Relaxed surfaces of MoAlSi (Fdd2)

Miller indices refer to the conventional cell with roughly a = 4.7 Å, b = 8.7 Å, c = 8.2 Å. A slab's termination, or an adsorbate's site, needn't be the most stable one. Unless it was free, the lattice is the bulk crystal's, which may come from another functional.

A (010) slab with CO added as an adsorbate (Al12CMo12OSi12), relaxed in r2SCAN with the first 18 atoms held:
38
Lattice="-7.1178 4.1099 0 -0.0007 -8.2198 0 0 0 21.1251" pbc="T T F"
Al -2.336 -5.517 5.97
Si -7.073 -2.75 6.019
Si -2.327 -2.75 6.019
Al -4.708 -1.408 5.97
Si -4.699 1.36 6.019
Al -7.081 2.702 5.97
Mo -4.746 -4.171 6.117
Mo 0 -4.171 6.117
Mo -2.373 -0.061 6.117
Al -1.133 -7.542 8.196
Si -5.949 -4.77 8.202
Si -1.204 -4.77 8.202
Al -3.505 -3.432 8.196
Si -3.576 -0.66 8.202
Al -5.877 0.678 8.196
Mo -3.553 -6.147 8.25
Mo -5.925 -2.037 8.25
Mo -1.18 -2.037 8.25
Mo -1.16 -6.139 10.388
Si -3.547 -4.776 10.401
Al -5.86 -3.441 10.423
Al -1.106 -3.439 10.436
Mo -3.529 -2.043 10.391
Si -5.929 -0.664 10.43
Si -1.182 -0.666 10.43
Al -3.486 0.673 10.421
Mo -5.897 2.071 10.367
Mo -4.722 -0.045 12.514
Mo -7.101 4.071 12.518
Mo -2.365 -4.143 12.57
Si -4.729 -2.737 12.587
Si -7.019 1.404 12.607
Si -2.344 1.352 12.588
Al -4.687 -5.483 12.657
Al -2.29 -1.432 12.683
Al -7.092 -1.333 12.672
C -2.289 -4.006 14.576
O -2.256 -3.943 15.727
